Relaxed structures from a DFT study of O at the coincidence interface of Cu(111) with O-terminated α-quartz SiO2(0001)

They can include metastable forms and reference structures, such as a clean host or a free molecule. Learned potentials proposed many of the starting structures, and made any amorphous part.

A periodic cell (Cu86O37Si15), relaxed in r2SCAN with the first 21 atoms held:
138
Lattice="7.585 4.3792 0 -7.585 4.3792 0 0.9284 1.6236 25.1475" pbc="T T T"
Si -5.202 5.273 21.644
Si -0.145 5.273 21.644
Si 4.911 5.273 21.644
O -0.626 3.957 22.442
O 4.431 3.957 22.442
O 1.903 8.336 22.442
O -5.014 6.44 22.781
O 0.042 6.44 22.781
O 5.099 6.44 22.781
Cu -2.304 3.803 23.806
Cu 2.752 3.803 23.806
Cu 0.224 8.182 23.806
Cu 0.218 3.717 24.172
Cu -6.228 5.935 24.248
Cu -3.625 5.899 24.156
Cu -1.172 5.935 24.248
Cu 1.432 5.899 24.156
Cu 3.885 5.936 24.248
Cu 6.489 5.899 24.156
Cu -2.31 8.096 24.172
Cu 2.747 8.097 24.172
Cu -2.023 1.401 1.006
Cu 0.531 1.422 1.018
Cu -3.301 3.563 0.986
Cu 1.756 3.561 0.986
Cu -4.553 5.78 1.009
Cu -1.997 5.802 1.013
Cu 0.504 5.782 1.006
Cu 3.062 5.803 1.012
Cu -0.77 7.944 0.992
Cu -5.808 3.575 1.073
Cu -0.75 3.576 1.068
Cu 4.306 3.575 1.067
Cu -2.007 2.858 3.075
Cu 0.537 2.861 3.103
Cu 3.047 2.857 3.08
Cu -3.262 5.043 3.067
Cu 1.795 5.046 3.059
Cu 6.853 5.046 3.077
Cu -5.79 5.052 3.084
Cu -0.732 5.056 3.075
Cu 4.328 5.053 3.073
Cu -1.99 7.24 3.098
Cu 0.52 7.237 3.091
Cu 3.068 7.237 3.104
Cu -0.724 2.135 5.136
Cu -4.512 4.324 5.15
Cu -1.981 4.323 5.123
Cu 0.548 4.338 5.144
Cu 3.075 4.322 5.119
Cu -3.253 6.506 5.127
Cu 1.807 6.506 5.138
Cu 4.354 6.506 5.149
Cu 0.545 8.7 5.148
Cu 1.813 2.131 5.154
Cu 5.604 4.322 5.153
Cu -0.717 6.514 5.162
Cu 0.572 1.4 7.194
Cu -3.221 3.597 7.194
Cu -0.713 3.607 7.178
Cu 1.837 3.595 7.193
Cu 4.352 3.576 7.179
Cu -4.511 5.771 7.234
Cu -1.977 5.782 7.181
Cu 0.575 5.8 7.244
Cu 3.1 5.759 7.169
Cu 5.644 5.781 7.242
Cu -0.682 7.982 7.238
Cu 1.827 7.982 7.203
Cu 3.123 7.171 9.148
Cu 0.537 2.895 9.154
Cu 4.383 5.003 9.236
Cu -0.715 5.072 9.248
Cu -1.958 7.226 9.232
Cu -1.932 2.875 9.319
Cu 3.119 2.866 9.261
Cu 1.868 5.046 9.309
Cu -3.201 5.052 9.255
Cu 6.955 5.077 9.325
Cu 0.623 7.26 9.335
O 1.129 8.987 10.504
Cu 1.748 2.037 11.046
Cu -4.579 4.249 11.046
Cu 0.451 4.25 11.184
Cu 5.546 4.27 11.237
Cu 4.266 6.402 11.177
Cu -3.302 6.449 11.348
Cu -0.779 6.42 11.262
Cu -0.831 2.105 11.428
Cu 1.765 6.373 11.409
Cu -2.108 4.246 11.469
Cu 2.988 4.194 11.467
Cu 0.42 8.496 12.123
Cu 1.197 3.117 13.246
Cu 3.62 7.541 13.232
O -0.344 2.15 13.345
O -3.144 6.579 13.344
O 2.001 6.711 13.369
Cu -1.598 7.536 13.406
O 2.641 4.19 13.541
O -2.412 4.07 13.557
O -0.06 8.367 13.941
Si -2.896 5.37 14.394
Si 2.155 5.468 14.405
Si 7.227 5.464 14.558
O 0.74 5.135 15.122
O -4.285 5.059 15.171
O 5.776 5.397 15.236
O -1.769 5.836 15.472
O 0.804 1.477 15.61
O 3.228 5.868 15.555
Si -0.419 5.344 16.226
Si -5.414 5.32 16.296
Si 4.587 5.442 16.315
O -0.698 3.917 16.927
O 4.417 3.977 16.965
O 1.892 8.285 17.003
O -4.953 6.445 17.343
O -0.007 6.465 17.305
O 4.94 6.538 17.432
Si -1.603 3.212 18.075
Si 3.511 3.206 18.066
Si 0.926 7.544 18.066
O -2.498 4.35 18.774
O 2.525 4.281 18.752
O -0.018 8.656 18.753
O -0.617 2.456 19.101
O 1.866 6.811 19.145
O -3.109 6.898 19.155
Si 7.443 5.474 19.84
Si -2.654 5.524 19.87
Si 2.382 5.457 19.859
O -6.287 5.733 20.525
O 3.818 5.739 20.537
O -1.217 5.782 20.547
O 1.292 4.995 20.948
O 6.345 5.036 20.931
O -3.76 5.051 20.938

A periodic cell (Cu86O37Si15), relaxed in r2SCAN with the first 21 atoms held:
138
Lattice="7.585 4.3792 0 -7.585 4.3792 0 0.9284 1.6236 25.1475" pbc="T T T"
Si -5.202 5.273 21.644
Si -0.145 5.273 21.644
Si 4.911 5.273 21.644
O -0.626 3.957 22.442
O 4.431 3.957 22.442
O 1.903 8.336 22.442
O -5.014 6.44 22.781
O 0.042 6.44 22.781
O 5.099 6.44 22.781
Cu -2.304 3.803 23.806
Cu 2.752 3.803 23.806
Cu 0.224 8.182 23.806
Cu 0.218 3.717 24.172
Cu -6.228 5.935 24.248
Cu -3.625 5.899 24.156
Cu -1.172 5.935 24.248
Cu 1.432 5.899 24.156
Cu 3.885 5.936 24.248
Cu 6.489 5.899 24.156
Cu -2.31 8.096 24.172
Cu 2.747 8.097 24.172
Cu -2.04 1.404 1.017
Cu 0.516 1.421 1.028
Cu -3.312 3.566 0.998
Cu 1.745 3.566 0.997
Cu -4.567 5.783 1.017
Cu -2.013 5.801 1.028
Cu 0.49 5.782 1.017
Cu 3.044 5.8 1.027
Cu -0.785 7.944 0.996
Cu -5.821 3.577 1.081
Cu -0.765 3.578 1.081
Cu 4.292 3.577 1.081
Cu -2.035 2.862 3.106
Cu 0.511 2.862 3.119
Cu 3.022 2.86 3.104
Cu -3.29 5.05 3.091
Cu 1.768 5.048 3.091
Cu 6.822 5.048 3.087
Cu -5.817 5.055 3.107
Cu -0.76 5.056 3.101
Cu 4.296 5.056 3.101
Cu -2.019 7.241 3.122
Cu 0.491 7.241 3.1
Cu 3.039 7.242 3.119
Cu -0.762 2.131 5.164
Cu 1.775 2.135 5.187
Cu -4.548 4.328 5.179
Cu -2.023 4.33 5.172
Cu 0.507 4.328 5.173
Cu 3.036 4.323 5.171
Cu 5.562 4.327 5.179
Cu -3.29 6.513 5.173
Cu -0.758 6.515 5.184
Cu 1.764 6.514 5.161
Cu 4.302 6.513 5.18
Cu 0.499 8.702 5.167
Cu 0.508 1.402 7.228
Cu -0.754 3.591 7.226
Cu 4.298 3.595 7.247
Cu -2.02 5.787 7.247
Cu 3.031 5.791 7.224
Cu 1.768 7.979 7.224
Cu -3.274 3.601 7.256
Cu 1.778 3.602 7.257
Cu -4.543 5.788 7.269
Cu 0.509 5.79 7.253
Cu 5.568 5.788 7.259
Cu -0.756 7.979 7.268
Cu 0.51 2.843 9.271
Cu -1.983 2.883 9.346
Cu -5.831 5.04 9.301
Cu -0.759 5.032 9.292
Cu 1.791 5.077 9.339
Cu 4.275 5.061 9.286
Cu -2.029 7.239 9.312
Cu 0.527 7.254 9.345
Cu 3.022 7.261 9.265
Cu 3.061 2.874 9.369
Cu -3.255 5.077 9.37
Cu 6.846 5.073 9.358
Cu 4.284 6.531 11.229
Cu 1.738 2.082 11.28
Cu -4.579 4.343 11.287
Cu 0.503 4.277 11.252
Cu 5.476 4.447 11.308
Cu -0.66 6.376 11.31
Cu 1.8 6.526 11.436
Cu -0.762 2.139 11.49
Cu -2.035 4.292 11.504
Cu 2.98 4.325 11.465
Cu 0.494 8.677 11.479
Cu -3.401 6.495 11.626
O -1.821 7.341 12.301
Cu 3.816 7.599 13.349
O 0.346 8.511 13.33
Cu 1.038 3.174 13.383
O 2.52 4.208 13.399
O 2.226 6.745 13.374
O -0.499 2.22 13.458
O -2.255 4.221 13.473
O -3.854 6.288 13.473
Si 7.479 5.26 14.338
Si -2.854 5.455 14.396
Si 2.336 5.481 14.382
O -1.549 6.017 15.2
O 1.153 1.358 15.288
O 6.213 4.924 15.304
O 1.009 5.257 15.277
O 3.665 5.723 15.271
O -3.848 4.824 15.549
Si -0.354 5.465 16.143
Si 4.913 5.243 16.197
Si -5.242 5.236 16.266
O -0.714 4.034 16.82
O 4.472 3.899 16.968
O 1.878 8.261 17.002
O -4.995 6.446 17.311
O 5.183 6.436 17.251
O -0.08 6.527 17.322
Si -1.529 3.214 17.959
Si 3.519 3.163 18.043
Si 0.909 7.554 18.071
O -2.497 4.241 18.754
O 2.566 4.253 18.761
O 0.002 8.675 18.787
O -0.525 2.504 19.021
O -3.125 6.806 19.126
O 1.844 6.779 19.134
Si -2.659 5.435 19.835
Si 2.381 5.437 19.848
Si 7.46 5.53 19.817
O -1.234 5.728 20.542
O 3.799 5.739 20.559
O -6.288 5.77 20.551
O -3.768 5.005 20.932
O 6.34 5.111 20.906
O 1.292 4.986 20.955

A slab (Cu87O37Si15), relaxed in r2SCAN with the first 21 atoms held:
139
Lattice="7.585 4.3792 0 -7.585 4.3792 0 0 0 38.24" pbc="T T F"
Si -5.202 5.273 15.037
Si -0.145 5.273 15.037
Si 4.911 5.273 15.037
O -5.682 3.957 15.834
O -0.626 3.957 15.834
O 4.431 3.957 15.834
O -2.486 2.061 16.173
O 2.571 2.061 16.173
O 0.042 6.44 16.173
Cu -2.304 3.803 17.198
Cu 2.752 3.803 17.198
Cu 0.224 8.182 17.198
Cu -1.096 1.52 17.548
Cu -3.625 5.899 17.548
Cu 1.432 5.899 17.548
Cu 1.357 1.556 17.64
Cu -4.838 3.718 17.564
Cu 0.218 3.717 17.564
Cu 5.275 3.717 17.564
Cu -1.172 5.935 17.64
Cu 3.885 5.936 17.64
O -0.528 1.843 6.508
O -3.055 6.223 6.508
O 2 6.221 6.508
O -0.757 3.022 7.584
O 4.301 3.022 7.585
O 1.771 7.401 7.584
Si -0.219 1.566 8.072
Si -2.747 5.945 8.072
Si 2.309 5.944 8.072
O 1.273 1.399 8.601
O -1.255 5.778 8.604
O 3.802 5.778 8.602
O -3.752 5.068 8.979
O 1.305 5.068 8.98
O 6.362 5.069 8.979
Si -5.201 5.303 9.667
Si -0.144 5.302 9.668
Si 4.913 5.303 9.668
O -5.661 3.915 10.359
O -0.602 3.913 10.36
O 4.454 3.914 10.359
O -2.517 2.096 10.778
O 2.541 2.096 10.777
O 0.013 6.474 10.779
Si -1.569 3.214 11.457
Si 3.487 3.215 11.456
Si 0.959 7.593 11.457
O -2.508 4.341 12.131
O 2.548 4.34 12.131
O 0.02 8.719 12.132
O -0.625 2.504 12.561
O -3.153 6.884 12.56
O 1.904 6.884 12.56
Si -0.14 1.124 13.244
Si -2.668 5.504 13.244
Si 2.389 5.504 13.244
O 1.289 1.38 13.95
O -1.238 5.76 13.949
O 3.818 5.759 13.949
O -3.767 5.026 14.327
O 1.29 5.026 14.328
O 6.346 5.025 14.328
Cu 0.137 0.809 19.53
Cu -1.119 3.028 19.549
Cu 3.939 3.026 19.55
Cu -2.391 5.188 19.53
Cu 2.665 5.189 19.53
Cu 1.409 7.406 19.548
Cu -3.618 3.045 19.562
Cu 1.437 3.044 19.562
Cu -4.899 5.201 19.614
Cu 0.158 5.2 19.615
Cu 5.213 5.2 19.614
Cu -1.09 7.425 19.562
Cu -2.376 2.298 21.63
Cu 0.151 2.292 21.617
Cu 2.681 2.299 21.629
Cu -6.18 4.483 21.626
Cu -3.633 4.485 21.645
Cu -1.122 4.484 21.629
Cu 1.424 4.483 21.648
Cu 3.934 4.481 21.629
Cu 6.479 4.486 21.648
Cu -2.375 6.672 21.617
Cu 0.153 6.678 21.629
Cu 2.681 6.671 21.614
Cu -1.113 1.571 23.7
Cu 1.415 1.566 23.689
Cu -4.904 3.755 23.686
Cu -2.371 3.757 23.701
Cu 0.152 3.755 23.691
Cu 2.684 3.751 23.708
Cu 5.209 3.756 23.691
Cu -3.635 5.949 23.693
Cu -1.107 5.947 23.696
Cu 1.42 5.947 23.693
Cu 3.945 5.943 23.69
Cu 0.155 8.136 23.7
Cu -3.635 3.025 25.749
Cu -4.902 5.222 25.748
Cu 0.149 0.843 25.763
Cu -1.112 3.032 25.767
Cu 1.415 3.022 25.761
Cu 3.951 3.024 25.767
Cu -2.366 5.222 25.763
Cu 0.16 5.217 25.763
Cu 2.684 5.211 25.764
Cu 5.206 5.218 25.764
Cu -1.107 7.411 25.762
Cu 1.416 7.405 25.754
Cu -2.364 2.297 27.841
Cu 0.153 2.306 27.826
Cu 2.686 2.309 27.837
Cu -6.167 4.494 27.796
Cu -3.63 4.492 27.795
Cu -1.101 4.493 27.827
Cu 1.422 4.483 27.825
Cu 3.952 4.484 27.828
Cu 6.474 4.492 27.826
Cu -2.363 6.684 27.826
Cu 0.151 6.676 27.839
Cu 2.688 6.675 27.798
Cu -4.901 3.763 29.787
Cu -1.073 1.553 29.918
Cu 1.416 1.607 29.872
Cu -2.341 3.749 29.878
Cu 0.156 3.761 29.873
Cu 2.686 3.799 29.919
Cu 5.214 3.76 29.874
Cu -1.141 5.931 29.92
Cu 1.397 5.93 29.874
Cu 3.974 5.929 29.879
Cu -3.631 5.985 29.872
Cu 0.128 8.128 29.876
Cu -6.196 4.522 31.769
Cu -3.607 4.519 31.77
Cu 2.681 6.658 31.768
O -4.904 3.772 32.886

A slab (Cu86O37Si15), relaxed in r2SCAN with the first 21 atoms held:
138
Lattice="7.585 4.3792 0 -7.585 4.3792 0 0 0 38.24" pbc="T T F"
Si -5.202 5.273 15.037
Si -0.145 5.273 15.037
Si 4.911 5.273 15.037
O -5.682 3.957 15.834
O -0.626 3.957 15.834
O 4.431 3.957 15.834
O -2.486 2.061 16.173
O 2.571 2.061 16.173
O 0.042 6.44 16.173
Cu -2.304 3.803 17.198
Cu 2.752 3.803 17.198
Cu 0.224 8.182 17.198
Cu -1.096 1.52 17.548
Cu -3.625 5.899 17.548
Cu 1.432 5.899 17.548
Cu 1.357 1.556 17.64
Cu -4.838 3.718 17.564
Cu 0.218 3.717 17.564
Cu 5.275 3.717 17.564
Cu -1.172 5.935 17.64
Cu 3.885 5.936 17.64
O -0.529 1.844 6.508
O -3.056 6.224 6.509
O 1.999 6.223 6.508
O -0.757 3.023 7.585
O 4.301 3.024 7.586
O 1.771 7.402 7.585
Si -0.219 1.566 8.072
Si -2.747 5.946 8.073
Si 2.31 5.946 8.072
O 1.274 1.4 8.601
O -1.254 5.779 8.602
O 3.803 5.779 8.601
O -3.751 5.07 8.98
O 1.306 5.069 8.98
O 6.362 5.069 8.98
Si -5.201 5.305 9.668
Si -0.143 5.304 9.668
Si 4.913 5.305 9.668
O -5.66 3.916 10.359
O -0.603 3.915 10.359
O 4.453 3.916 10.359
O -2.516 2.097 10.778
O 2.54 2.097 10.778
O 0.012 6.476 10.778
Si -1.569 3.215 11.457
Si 3.487 3.216 11.456
Si 0.959 7.595 11.457
O -2.508 4.341 12.131
O 2.548 4.341 12.131
O 0.02 8.72 12.132
O -0.625 2.505 12.561
O -3.153 6.885 12.56
O 1.904 6.885 12.56
Si -0.14 1.125 13.244
Si -2.668 5.505 13.244
Si 2.389 5.505 13.244
O 1.289 1.381 13.95
O -1.238 5.76 13.949
O 3.818 5.76 13.949
O -3.767 5.026 14.327
O 1.29 5.026 14.328
O 6.346 5.025 14.328
Cu 0.136 0.808 19.529
Cu 3.939 3.024 19.549
Cu -2.39 5.187 19.53
Cu 2.665 5.188 19.532
Cu 1.411 7.403 19.549
Cu -3.62 3.043 19.563
Cu -1.118 3.027 19.55
Cu 1.436 3.043 19.562
Cu -4.898 5.199 19.613
Cu 0.157 5.197 19.615
Cu 5.215 5.197 19.612
Cu -1.091 7.425 19.561
Cu -2.375 2.296 21.624
Cu 0.151 2.292 21.621
Cu 2.683 2.294 21.626
Cu -6.18 4.481 21.622
Cu -3.63 4.482 21.644
Cu -1.121 4.482 21.635
Cu 3.937 4.478 21.628
Cu -2.371 6.669 21.619
Cu 0.153 6.675 21.625
Cu 2.68 6.665 21.618
Cu 1.422 4.479 21.651
Cu 6.478 4.486 21.653
Cu -1.114 1.574 23.704
Cu 1.42 1.564 23.685
Cu 2.688 3.744 23.701
Cu -4.903 3.751 23.675
Cu -2.365 3.751 23.703
Cu 0.151 3.754 23.706
Cu 5.214 3.754 23.696
Cu -3.629 5.943 23.69
Cu -1.1 5.945 23.707
Cu 1.416 5.94 23.696
Cu 3.95 5.937 23.689
Cu 0.157 8.131 23.694
Cu 0.151 0.845 25.747
Cu -3.636 3.02 25.736
Cu -4.894 5.211 25.736
Cu 2.683 5.197 25.749
Cu 1.415 7.398 25.74
Cu -1.11 3.032 25.794
Cu 1.421 3.019 25.762
Cu 3.963 3.014 25.761
Cu -2.359 5.213 25.765
Cu 0.16 5.212 25.8
Cu 5.211 5.218 25.773
Cu -1.097 7.411 25.774
Cu 0.168 2.311 27.845
Cu 2.7 2.282 27.8
Cu -6.174 4.489 27.755
Cu -3.608 4.476 27.8
Cu 3.95 4.466 27.8
Cu 6.484 4.504 27.823
Cu -2.339 6.666 27.837
Cu 2.678 6.65 27.758
Cu -2.383 2.323 27.856
Cu -1.111 4.483 27.883
Cu 1.422 4.463 27.863
Cu 0.164 6.672 27.869
Cu -4.935 3.738 29.704
Cu 5.233 3.757 29.846
Cu 3.959 5.876 29.829
Cu -3.634 5.976 29.841
Cu -1.108 1.541 29.857
Cu 1.426 1.569 29.855
Cu 2.71 3.728 29.89
Cu 1.468 5.938 29.899
Cu 0.168 8.153 29.877
Cu 0.206 3.713 29.983
Cu -1.1 5.998 29.992
Cu -2.504 3.696 30.144
O -1.081 4.482 31.097
Cu -4.857 4.998 31.663
Cu 2.908 6.933 31.682

A slab (Cu87O37Si15), relaxed in r2SCAN with the first 21 atoms held:
139
Lattice="7.585 4.3792 0 -7.585 4.3792 0 0 0 38.24" pbc="T T F"
Si -5.202 5.273 15.037
Si -0.145 5.273 15.037
Si 4.911 5.273 15.037
O -5.682 3.957 15.834
O -0.626 3.957 15.834
O 4.431 3.957 15.834
O -2.486 2.061 16.173
O 2.571 2.061 16.173
O 0.042 6.44 16.173
Cu -2.304 3.803 17.198
Cu 2.752 3.803 17.198
Cu 0.224 8.182 17.198
Cu -1.096 1.52 17.548
Cu -3.625 5.899 17.548
Cu 1.432 5.899 17.548
Cu 1.357 1.556 17.64
Cu -4.838 3.718 17.564
Cu 0.218 3.717 17.564
Cu 5.275 3.717 17.564
Cu -1.172 5.935 17.64
Cu 3.885 5.936 17.64
O -0.529 1.844 6.508
O -3.056 6.224 6.509
O 1.999 6.223 6.508
O -0.758 3.023 7.583
O 4.301 3.023 7.586
O 1.77 7.402 7.585
Si -0.22 1.567 8.072
Si -2.747 5.945 8.072
Si 2.309 5.946 8.072
O 1.273 1.401 8.601
O -1.255 5.777 8.603
O 3.802 5.78 8.602
O -3.752 5.069 8.979
O 1.305 5.069 8.98
O 6.362 5.07 8.979
Si -5.201 5.304 9.667
Si -0.144 5.303 9.668
Si 4.912 5.305 9.668
O -5.661 3.916 10.358
O -0.602 3.914 10.36
O 4.453 3.916 10.358
O -2.517 2.097 10.778
O 2.54 2.096 10.778
O 0.012 6.475 10.778
Si -1.569 3.215 11.457
Si 3.487 3.215 11.456
Si 0.958 7.594 11.456
O -2.508 4.342 12.131
O 2.548 4.341 12.131
O 0.02 8.72 12.132
O -0.625 2.505 12.561
O -3.153 6.885 12.56
O 1.904 6.885 12.56
Si -0.14 1.125 13.244
Si -2.668 5.505 13.244
Si 2.389 5.505 13.243
O 1.289 1.38 13.95
O -1.239 5.76 13.949
O 3.818 5.76 13.949
O -3.767 5.026 14.327
O 1.29 5.026 14.328
O 6.346 5.026 14.328
Cu 0.136 0.808 19.529
Cu -1.119 3.029 19.548
Cu 3.938 3.027 19.548
Cu -2.391 5.188 19.53
Cu 2.666 5.189 19.532
Cu 1.409 7.406 19.549
Cu -3.619 3.045 19.562
Cu 1.438 3.046 19.56
Cu -4.9 5.201 19.612
Cu 0.157 5.2 19.615
Cu 5.213 5.2 19.615
Cu -1.091 7.426 19.56
Cu -2.375 2.299 21.627
Cu 0.151 2.294 21.612
Cu 2.681 2.3 21.627
Cu -6.179 4.484 21.626
Cu -3.633 4.486 21.644
Cu -1.122 4.485 21.631
Cu 1.423 4.484 21.65
Cu 3.935 4.482 21.632
Cu 6.48 4.486 21.65
Cu -2.374 6.674 21.613
Cu 0.153 6.679 21.628
Cu 2.681 6.671 21.616
Cu -1.112 1.573 23.698
Cu 1.415 1.572 23.685
Cu -4.903 3.758 23.686
Cu -2.376 3.756 23.699
Cu 0.148 3.755 23.694
Cu 2.685 3.756 23.705
Cu 5.213 3.756 23.695
Cu -1.106 5.949 23.694
Cu 1.421 5.948 23.695
Cu 3.947 5.945 23.692
Cu -3.633 5.954 23.688
Cu 0.161 8.136 23.7
Cu -4.901 5.231 25.741
Cu 0.154 0.844 25.752
Cu -3.641 3.023 25.754
Cu -1.124 3.031 25.769
Cu 1.417 3.034 25.757
Cu 3.95 3.035 25.762
Cu -2.37 5.222 25.752
Cu 0.159 5.218 25.767
Cu 2.685 5.219 25.771
Cu 5.209 5.219 25.768
Cu -1.094 7.409 25.763
Cu 1.424 7.402 25.758
Cu 0.149 2.311 27.79
Cu 2.687 2.328 27.831
Cu -6.16 4.493 27.783
Cu -3.637 4.492 27.781
Cu -1.115 4.497 27.816
Cu 1.427 4.492 27.846
Cu 3.946 4.494 27.848
Cu 6.487 4.496 27.815
Cu -2.36 6.69 27.79
Cu 2.687 6.676 27.841
Cu -2.383 2.294 27.861
Cu 0.169 6.673 27.86
Cu 1.398 1.618 29.817
Cu 0.112 3.744 29.836
Cu 5.259 3.743 29.837
Cu -4.9 3.818 29.802
Cu -3.612 5.998 29.815
Cu -1.066 1.557 29.89
Cu -2.36 3.76 29.894
Cu -1.149 5.935 29.893
Cu 1.334 5.947 29.93
Cu 4.037 5.946 29.934
Cu 0.145 8.139 29.894
Cu 2.687 3.715 29.976
O 2.682 5.22 31.188
Cu -6.125 4.618 31.755
Cu -3.676 4.621 31.755
Cu 2.684 6.961 31.864

A slab (Cu87O37Si15), relaxed in r2SCAN with the first 21 atoms held:
139
Lattice="7.585 4.3792 0 -7.585 4.3792 0 0 0 38.24" pbc="T T F"
Si -5.202 5.273 15.037
Si -0.145 5.273 15.037
Si 4.911 5.273 15.037
O -5.682 3.957 15.834
O -0.626 3.957 15.834
O 4.431 3.957 15.834
O -2.486 2.061 16.173
O 2.571 2.061 16.173
O 0.042 6.44 16.173
Cu -2.304 3.803 17.198
Cu 2.752 3.803 17.198
Cu 0.224 8.182 17.198
Cu -1.096 1.52 17.548
Cu -3.625 5.899 17.548
Cu 1.432 5.899 17.548
Cu 1.357 1.556 17.64
Cu -4.838 3.718 17.564
Cu 0.218 3.717 17.564
Cu 5.275 3.717 17.564
Cu -1.172 5.935 17.64
Cu 3.885 5.936 17.64
O -3.319 6.773 6.107
O -2.822 5.409 6.36
O -0.533 1.884 6.514
O 1.983 6.229 6.51
O 4.331 2.931 7.486
O -0.77 3.047 7.605
O 1.752 7.42 7.573
Si -2.73 5.801 7.965
Si -0.231 1.585 8.076
Si 2.293 5.971 8.078
O 1.263 1.411 8.601
O -1.278 5.777 8.624
O 3.79 5.801 8.595
O -3.77 5.068 8.957
O 1.295 5.088 8.984
O 6.343 5.072 8.959
Si -5.208 5.303 9.662
Si -0.156 5.307 9.679
Si 4.899 5.309 9.66
O -5.673 3.911 10.345
O 4.433 3.915 10.332
O -0.601 3.909 10.361
O -2.517 2.094 10.774
O 2.539 2.089 10.775
O 0.001 6.476 10.788
Si 3.487 3.212 11.447
Si -1.571 3.212 11.46
Si 0.957 7.594 11.457
O -2.51 4.34 12.127
O 2.552 4.337 12.128
O 0.024 8.723 12.131
O -3.142 6.886 12.544
O -0.628 2.503 12.563
O 1.911 6.882 12.551
Si -0.14 1.125 13.248
Si -2.666 5.507 13.24
Si 2.391 5.502 13.241
O 1.289 1.383 13.95
O -1.238 5.759 13.946
O 3.82 5.759 13.945
O -3.77 5.032 14.318
O 1.288 5.028 14.321
O 6.345 5.021 14.326
Cu 0.137 0.809 19.529
Cu -1.118 3.028 19.55
Cu -2.39 5.188 19.531
Cu 2.666 5.188 19.529
Cu 1.41 7.406 19.55
Cu -3.618 3.045 19.562
Cu 1.436 3.045 19.562
Cu 3.94 3.025 19.551
Cu -4.899 5.201 19.614
Cu 0.159 5.199 19.616
Cu 5.213 5.198 19.614
Cu -1.091 7.425 19.563
Cu -2.374 2.298 21.628
Cu 0.152 2.292 21.619
Cu 2.682 2.299 21.628
Cu -6.179 4.484 21.627
Cu -3.632 4.485 21.645
Cu -1.121 4.484 21.631
Cu 3.935 4.482 21.632
Cu 6.48 4.487 21.65
Cu -2.373 6.671 21.619
Cu 0.153 6.677 21.627
Cu 2.682 6.67 21.614
Cu 1.426 4.483 21.65
Cu -1.11 1.571 23.703
Cu 1.419 1.567 23.691
Cu -4.902 3.755 23.684
Cu -2.369 3.756 23.701
Cu 0.154 3.756 23.692
Cu 2.687 3.752 23.711
Cu 5.211 3.755 23.693
Cu -3.635 5.949 23.693
Cu -1.106 5.947 23.699
Cu 1.421 5.949 23.693
Cu 3.948 5.945 23.691
Cu 0.158 8.134 23.701
Cu -3.634 3.026 25.749
Cu -4.899 5.219 25.75
Cu 0.155 0.84 25.762
Cu -1.108 3.032 25.769
Cu 1.418 3.024 25.764
Cu 3.953 3.025 25.77
Cu -2.367 5.22 25.762
Cu 0.162 5.217 25.766
Cu 2.686 5.215 25.763
Cu 5.21 5.217 25.766
Cu -1.105 7.41 25.765
Cu 1.422 7.406 25.754
Cu -2.365 2.3 27.834
Cu 0.158 2.302 27.828
Cu 2.69 2.302 27.833
Cu -6.16 4.492 27.806
Cu -3.628 4.491 27.805
Cu -1.099 4.494 27.827
Cu 1.429 4.486 27.827
Cu 3.954 4.486 27.828
Cu 6.481 4.494 27.827
Cu -2.36 6.68 27.827
Cu 0.162 6.68 27.834
Cu 2.692 6.678 27.807
Cu -4.894 3.762 29.805
Cu -1.081 1.559 29.904
Cu 1.417 1.612 29.88
Cu -2.328 3.747 29.881
Cu 0.161 3.761 29.871
Cu 2.69 3.785 29.905
Cu 5.219 3.76 29.872
Cu -1.123 5.938 29.903
Cu 1.397 5.925 29.88
Cu 3.985 5.923 29.881
Cu -3.624 5.991 29.877
Cu 0.125 8.127 29.883
Cu -6.109 4.474 31.745
Cu -3.669 4.474 31.745
Cu 2.697 6.737 31.744
